Relaxed surfaces of Fe19As10 (P4)

Miller indices refer to the conventional cell with roughly a = 8.1 Å, c = 6.0 Å. A slab's termination, or an adsorbate's site, needn't be the most stable one. Unless it was free, the lattice is the bulk crystal's, which may come from another functional.

A (001) slab (20 As and 38 Fe atoms, net moment 108 μB), relaxed in r2SCAN with the first 29 atoms held:
58
Lattice="8.2891 0 0 0 8.2891 0 0 0 23.6579" pbc="T T F"
As 0 0 5.741
As 4.876 1.599 5.752
As 1.599 3.414 5.752
As 6.69 4.876 5.752
As 3.414 6.69 5.752
Fe 2.366 0.994 5.873
Fe 7.295 2.366 5.873
Fe 4.145 4.145 5.946
Fe 0.994 5.923 5.873
Fe 5.923 7.295 5.873
Fe 4.145 0 7.625
Fe 6.638 0.738 7.598
Fe 0.738 1.651 7.598
Fe 3.235 2.507 7.592
Fe 5.782 3.235 7.592
Fe 0 4.145 7.625
Fe 2.507 5.054 7.592
Fe 5.054 5.782 7.592
Fe 7.552 6.638 7.598
Fe 1.651 7.552 7.598
As 2.411 0.866 9.305
As 7.423 2.411 9.305
As 4.145 4.145 9.282
As 0.866 5.878 9.305
As 5.878 7.423 9.305
Fe 4.959 1.59 9.371
Fe 1.59 3.33 9.371
Fe 6.699 4.959 9.371
Fe 3.33 6.699 9.371
Fe 2.391 0.906 11.796
Fe 7.383 2.391 11.796
Fe 4.145 4.145 11.812
Fe 0.906 5.898 11.796
Fe 5.898 7.383 11.796
As 0 0 11.864
As 4.928 1.598 11.861
As 1.598 3.361 11.861
As 6.691 4.928 11.861
As 3.361 6.691 11.861
Fe 3.266 2.484 13.539
Fe 5.805 3.266 13.539
Fe 2.484 5.023 13.539
Fe 5.023 5.805 13.539
Fe 4.145 0 13.601
Fe 0 4.145 13.601
Fe 6.661 0.738 13.658
Fe 0.738 1.628 13.658
Fe 7.551 6.661 13.658
Fe 1.628 7.551 13.658
Fe 5.019 1.532 15.245
Fe 1.532 3.27 15.245
Fe 6.757 5.019 15.245
Fe 3.27 6.757 15.245
As 4.145 4.145 15.292
As 2.496 0.908 15.407
As 7.381 2.496 15.407
As 0.908 5.793 15.407
As 5.793 7.381 15.407

A (001) slab (20 As and 38 Fe atoms, net moment 107.9 μB), relaxed in r2SCAN with the first 29 atoms held:
58
Lattice="8.2891 0 0 0 8.2891 0 0 0 23.6579" pbc="T T F"
As 2.493 0.903 5.762
As 7.386 2.493 5.762
As 0.903 5.796 5.762
As 5.796 7.386 5.762
Fe 5.026 1.537 5.927
Fe 1.537 3.263 5.927
As 4.145 4.145 5.877
Fe 6.752 5.026 5.927
Fe 3.263 6.752 5.927
Fe 6.67 0.731 7.521
Fe 0.731 1.619 7.521
Fe 7.558 6.67 7.521
Fe 1.619 7.558 7.521
Fe 4.145 0 7.558
Fe 3.258 2.48 7.618
Fe 5.809 3.258 7.618
Fe 0 4.145 7.558
Fe 2.48 5.031 7.618
Fe 5.031 5.809 7.618
As 4.914 1.603 9.289
As 1.603 3.375 9.289
Fe 4.145 4.145 9.328
As 6.686 4.914 9.289
As 3.375 6.686 9.289
As 0 0 9.368
Fe 2.387 0.899 9.371
Fe 7.39 2.387 9.371
Fe 0.899 5.902 9.371
Fe 5.902 7.39 9.371
Fe 4.928 1.543 11.786
Fe 1.543 3.361 11.786
As 4.145 4.145 11.835
Fe 6.746 4.928 11.786
Fe 3.361 6.746 11.786
As 2.393 0.881 11.863
As 7.408 2.393 11.863
As 0.881 5.896 11.863
As 5.896 7.408 11.863
Fe 4.145 0 13.552
Fe 6.63 0.736 13.573
Fe 0.736 1.659 13.573
Fe 3.234 2.53 13.558
Fe 5.759 3.234 13.558
Fe 0 4.145 13.552
Fe 2.53 5.055 13.558
Fe 5.055 5.759 13.558
Fe 7.553 6.63 13.573
Fe 1.659 7.553 13.573
Fe 4.145 4.145 15.244
Fe 2.367 1.006 15.288
Fe 7.283 2.367 15.288
Fe 1.006 5.922 15.288
Fe 5.922 7.283 15.288
As 0 0 15.421
As 4.871 1.605 15.418
As 1.605 3.419 15.418
As 6.684 4.871 15.418
As 3.419 6.684 15.418

A (001) slab with H added as an adsorbate (20 As, 38 Fe and 1 H atoms, net moment 106.8 μB), relaxed in r2SCAN with the first 29 atoms held:
59
Lattice="8.2891 0 0 0 8.2891 0 0 0 23.6579" pbc="T T F"
As 0 0 5.741
As 4.876 1.599 5.752
As 1.599 3.414 5.752
As 6.69 4.876 5.752
As 3.414 6.69 5.752
Fe 2.366 0.994 5.873
Fe 7.295 2.366 5.873
Fe 4.145 4.145 5.946
Fe 0.994 5.923 5.873
Fe 5.923 7.295 5.873
Fe 4.145 0 7.625
Fe 6.638 0.738 7.598
Fe 0.738 1.651 7.598
Fe 3.235 2.507 7.592
Fe 5.782 3.235 7.592
Fe 0 4.145 7.625
Fe 2.507 5.054 7.592
Fe 5.054 5.782 7.592
Fe 7.552 6.638 7.598
Fe 1.651 7.552 7.598
As 2.411 0.866 9.305
As 7.423 2.411 9.305
As 4.145 4.145 9.282
As 0.866 5.878 9.305
As 5.878 7.423 9.305
Fe 4.959 1.59 9.371
Fe 1.59 3.33 9.371
Fe 6.699 4.959 9.371
Fe 3.33 6.699 9.371
Fe 2.473 0.761 11.79
Fe 7.351 2.413 11.806
Fe 4.125 4.126 11.8
Fe 0.913 5.879 11.794
Fe 5.945 7.431 11.786
As 0.038 0.029 11.873
As 4.913 1.609 11.862
As 1.591 3.289 11.868
As 6.692 4.951 11.857
As 3.384 6.634 11.86
Fe 3.21 2.464 13.547
Fe 5.767 3.312 13.497
Fe 2.482 4.953 13.525
Fe 5.05 5.833 13.524
Fe 6.628 0.765 13.608
Fe 0.001 4.136 13.576
Fe 1.666 7.516 13.628
Fe 4.141 8.275 13.58
Fe 0.732 1.589 13.712
Fe 7.556 6.71 13.661
Fe 4.933 1.674 15.172
Fe 6.775 5.05 15.21
Fe 3.299 6.625 15.188
As 4.141 4.15 15.269
As 2.491 0.873 15.383
As 7.33 2.507 15.359
Fe 1.398 3.238 15.385
As 0.914 5.755 15.377
As 5.772 7.44 15.367
H 1.462 3.261 16.952

A (001) slab with H added as an adsorbate (20 As, 38 Fe and 1 H atoms, net moment 107.2 μB), relaxed in r2SCAN with the first 29 atoms held:
59
Lattice="8.2891 0 0 0 8.2891 0 0 0 23.6579" pbc="T T F"
As 2.493 0.903 5.762
As 7.386 2.493 5.762
As 0.903 5.796 5.762
As 5.796 7.386 5.762
Fe 5.026 1.537 5.927
Fe 1.537 3.263 5.927
As 4.145 4.145 5.877
Fe 6.752 5.026 5.927
Fe 3.263 6.752 5.927
Fe 6.67 0.731 7.521
Fe 0.731 1.619 7.521
Fe 7.558 6.67 7.521
Fe 1.619 7.558 7.521
Fe 4.145 0 7.558
Fe 3.258 2.48 7.618
Fe 5.809 3.258 7.618
Fe 0 4.145 7.558
Fe 2.48 5.031 7.618
Fe 5.031 5.809 7.618
As 4.914 1.603 9.289
As 1.603 3.375 9.289
Fe 4.145 4.145 9.328
As 6.686 4.914 9.289
As 3.375 6.686 9.289
As 0 0 9.368
Fe 2.387 0.899 9.371
Fe 7.39 2.387 9.371
Fe 0.899 5.902 9.371
Fe 5.902 7.39 9.371
Fe 4.943 1.568 11.783
Fe 1.547 3.307 11.777
Fe 6.75 4.95 11.79
Fe 3.331 6.747 11.786
As 2.412 0.875 11.857
As 7.399 2.412 11.869
As 4.156 4.165 11.855
As 0.895 5.858 11.864
As 5.879 7.421 11.857
Fe 4.145 0.025 13.538
Fe 0.023 4.134 13.532
Fe 7.557 6.657 13.538
Fe 6.624 0.749 13.564
Fe 0.745 1.637 13.552
Fe 3.239 2.564 13.561
Fe 5.75 3.269 13.582
Fe 2.561 5.039 13.584
Fe 5.06 5.797 13.563
Fe 1.656 7.536 13.551
Fe 2.398 0.991 15.25
Fe 7.293 2.382 15.254
Fe 0.974 5.91 15.262
Fe 5.906 7.309 15.268
As 0.007 0.012 15.396
As 4.868 1.659 15.388
As 1.635 3.415 15.379
Fe 4.293 4.349 15.377
As 6.746 4.901 15.411
As 3.407 6.712 15.422
H 4.282 4.327 16.948

A (001) slab (20 As and 38 Fe atoms, net moment 107.8 μB), relaxed in r2SCAN with the first 29 atoms held:
58
Lattice="8.2891 0 0 0 8.2891 0 0 0 23.6579" pbc="T T F"
As 0 0 5.741
As 4.876 1.599 5.752
As 1.599 3.414 5.752
As 6.69 4.876 5.752
As 3.414 6.69 5.752
Fe 2.366 0.994 5.873
Fe 7.295 2.366 5.873
Fe 4.145 4.145 5.946
Fe 0.994 5.923 5.873
Fe 5.923 7.295 5.873
Fe 4.145 0 7.625
Fe 6.638 0.738 7.598
Fe 0.738 1.651 7.598
Fe 3.235 2.507 7.592
Fe 5.782 3.235 7.592
Fe 0 4.145 7.625
Fe 2.507 5.054 7.592
Fe 5.054 5.782 7.592
Fe 7.552 6.638 7.598
Fe 1.651 7.552 7.598
As 2.411 0.866 9.305
As 7.423 2.411 9.305
As 4.145 4.145 9.282
As 0.866 5.878 9.305
As 5.878 7.423 9.305
Fe 4.959 1.59 9.371
Fe 1.59 3.33 9.371
Fe 6.699 4.959 9.371
Fe 3.33 6.699 9.371
Fe 2.464 0.735 11.789
Fe 7.352 2.432 11.806
Fe 4.112 4.098 11.8
Fe 0.896 5.902 11.799
Fe 5.944 7.412 11.793
As 0.024 0.033 11.864
As 4.921 1.595 11.862
As 1.594 3.288 11.857
As 6.681 4.946 11.86
As 3.392 6.617 11.862
Fe 3.224 2.444 13.541
Fe 5.765 3.312 13.533
Fe 2.477 4.951 13.521
Fe 6.637 0.776 13.623
Fe 8.285 4.131 13.586
Fe 5.048 5.801 13.552
Fe 1.667 7.513 13.631
Fe 4.156 8.26 13.586
Fe 0.733 1.587 13.708
Fe 7.555 6.707 13.671
Fe 4.948 1.639 15.191
Fe 3.311 6.613 15.198
Fe 1.455 3.235 15.28
As 4.124 4.129 15.306
Fe 6.809 5.053 15.251
As 2.502 0.847 15.397
As 7.336 2.511 15.404
As 0.917 5.783 15.389
As 5.783 7.428 15.381

A (001) slab with S added as an adsorbate (20 As, 38 Fe and 1 S atoms, net moment 107.5 μB), relaxed in r2SCAN with the first 29 atoms held:
59
Lattice="8.2891 0 0 0 8.2891 0 0 0 23.6579" pbc="T T F"
As 0 0 5.741
As 4.876 1.599 5.752
As 1.599 3.414 5.752
As 6.69 4.876 5.752
As 3.414 6.69 5.752
Fe 2.366 0.994 5.873
Fe 7.295 2.366 5.873
Fe 4.145 4.145 5.946
Fe 0.994 5.923 5.873
Fe 5.923 7.295 5.873
Fe 4.145 0 7.625
Fe 6.638 0.738 7.598
Fe 0.738 1.651 7.598
Fe 3.235 2.507 7.592
Fe 5.782 3.235 7.592
Fe 0 4.145 7.625
Fe 2.507 5.054 7.592
Fe 5.054 5.782 7.592
Fe 7.552 6.638 7.598
Fe 1.651 7.552 7.598
As 2.411 0.866 9.305
As 7.423 2.411 9.305
As 4.145 4.145 9.282
As 0.866 5.878 9.305
As 5.878 7.423 9.305
Fe 4.959 1.59 9.371
Fe 1.59 3.33 9.371
Fe 6.699 4.959 9.371
Fe 3.33 6.699 9.371
As 0.036 0.043 11.842
Fe 2.491 0.753 11.814
Fe 7.398 2.381 11.803
Fe 4.169 4.111 11.808
Fe 0.865 5.937 11.792
Fe 5.978 7.348 11.769
As 4.934 1.587 11.866
As 1.626 3.32 11.867
As 6.715 4.896 11.858
As 3.343 6.608 11.856
Fe 5.779 3.276 13.495
Fe 5.01 5.806 13.497
Fe 4.164 8.22 13.542
Fe 6.685 0.74 13.629
Fe 3.21 2.493 13.574
Fe 0.048 4.144 13.597
Fe 2.46 4.995 13.597
Fe 7.509 6.658 13.631
Fe 0.744 1.678 13.689
Fe 1.59 7.541 13.655
Fe 4.918 1.58 15.142
Fe 6.721 4.993 15.208
As 4.182 4.194 15.258
Fe 3.201 6.778 15.271
As 2.462 0.925 15.387
As 7.254 2.489 15.373
As 0.836 5.824 15.426
As 5.745 7.391 15.367
Fe 1.275 3.34 15.547
S 2.02 2.09 17.276

A (001) slab with S added as an adsorbate (20 As, 38 Fe and 1 S atoms, net moment 107.3 μB), relaxed in r2SCAN with the first 29 atoms held:
59
Lattice="8.2891 0 0 0 8.2891 0 0 0 23.6579" pbc="T T F"
As 2.493 0.903 5.762
As 7.386 2.493 5.762
As 0.903 5.796 5.762
As 5.796 7.386 5.762
Fe 5.026 1.537 5.927
Fe 1.537 3.263 5.927
As 4.145 4.145 5.877
Fe 6.752 5.026 5.927
Fe 3.263 6.752 5.927
Fe 6.67 0.731 7.521
Fe 0.731 1.619 7.521
Fe 7.558 6.67 7.521
Fe 1.619 7.558 7.521
Fe 4.145 0 7.558
Fe 3.258 2.48 7.618
Fe 5.809 3.258 7.618
Fe 0 4.145 7.558
Fe 2.48 5.031 7.618
Fe 5.031 5.809 7.618
As 4.914 1.603 9.289
As 1.603 3.375 9.289
Fe 4.145 4.145 9.328
As 6.686 4.914 9.289
As 3.375 6.686 9.289
As 0 0 9.368
Fe 2.387 0.899 9.371
Fe 7.39 2.387 9.371
Fe 0.899 5.902 9.371
Fe 5.902 7.39 9.371
Fe 4.967 1.557 11.811
Fe 1.64 3.415 11.803
Fe 6.722 4.89 11.763
As 0.834 5.892 11.833
Fe 3.339 6.787 11.765
As 2.383 0.901 11.881
As 7.461 2.404 11.863
As 4.188 4.114 11.866
As 5.831 7.403 11.857
Fe 2.562 5.161 13.427
Fe 6.661 0.725 13.54
Fe 7.446 6.528 13.499
Fe 1.537 7.561 13.546
Fe 4.051 0.051 13.59
Fe 0.74 1.655 13.615
Fe 3.245 2.508 13.63
Fe 5.849 3.211 13.627
Fe 8.268 4.134 13.594
Fe 5.031 5.785 13.585
Fe 4.007 4.236 15.219
Fe 1.021 5.787 15.243
As 1.654 3.444 15.326
Fe 5.648 7.546 15.255
As 4.865 1.702 15.433
As 6.605 4.907 15.373
As 3.323 6.682 15.449
As 8.083 7.94 15.404
Fe 2.067 0.693 15.508
Fe 7.407 2.061 15.472
S 0.937 2.117 17.084

A (001) slab (20 As and 38 Fe atoms, net moment 108 μB), relaxed in r2SCAN with the first 29 atoms held:
58
Lattice="8.2891 0 0 0 8.2891 0 0 0 23.6579" pbc="T T F"
As 2.493 0.903 5.762
As 7.386 2.493 5.762
As 0.903 5.796 5.762
As 5.796 7.386 5.762
Fe 5.026 1.537 5.927
Fe 1.537 3.263 5.927
As 4.145 4.145 5.877
Fe 6.752 5.026 5.927
Fe 3.263 6.752 5.927
Fe 6.67 0.731 7.521
Fe 0.731 1.619 7.521
Fe 7.558 6.67 7.521
Fe 1.619 7.558 7.521
Fe 4.145 0 7.558
Fe 3.258 2.48 7.618
Fe 5.809 3.258 7.618
Fe 0 4.145 7.558
Fe 2.48 5.031 7.618
Fe 5.031 5.809 7.618
As 4.914 1.603 9.289
As 1.603 3.375 9.289
Fe 4.145 4.145 9.328
As 6.686 4.914 9.289
As 3.375 6.686 9.289
As 0 0 9.368
Fe 2.387 0.899 9.371
Fe 7.39 2.387 9.371
Fe 0.899 5.902 9.371
Fe 5.902 7.39 9.371
Fe 4.996 1.545 11.794
Fe 1.565 3.329 11.786
As 4.133 4.151 11.847
Fe 6.707 4.919 11.768
As 0.846 5.863 11.845
Fe 3.322 6.739 11.801
As 2.431 0.882 11.871
As 7.443 2.409 11.85
As 5.857 7.385 11.871
Fe 6.686 0.738 13.511
Fe 1.605 7.516 13.531
Fe 4.138 0.027 13.562
Fe 0.788 1.643 13.573
Fe 3.27 2.553 13.579
Fe 5.789 3.29 13.561
Fe 8.256 4.149 13.554
Fe 2.47 5.032 13.564
Fe 5.015 5.761 13.621
Fe 7.492 6.58 13.585
Fe 2.57 0.892 15.27
Fe 7.386 2.3 15.253
Fe 3.919 4.162 15.29
Fe 1 5.899 15.29
Fe 5.724 7.641 15.271
As 1.524 3.357 15.437
As 6.639 4.91 15.387
As 8.271 8.231 15.386
As 4.936 1.77 15.459
As 3.39 6.671 15.458
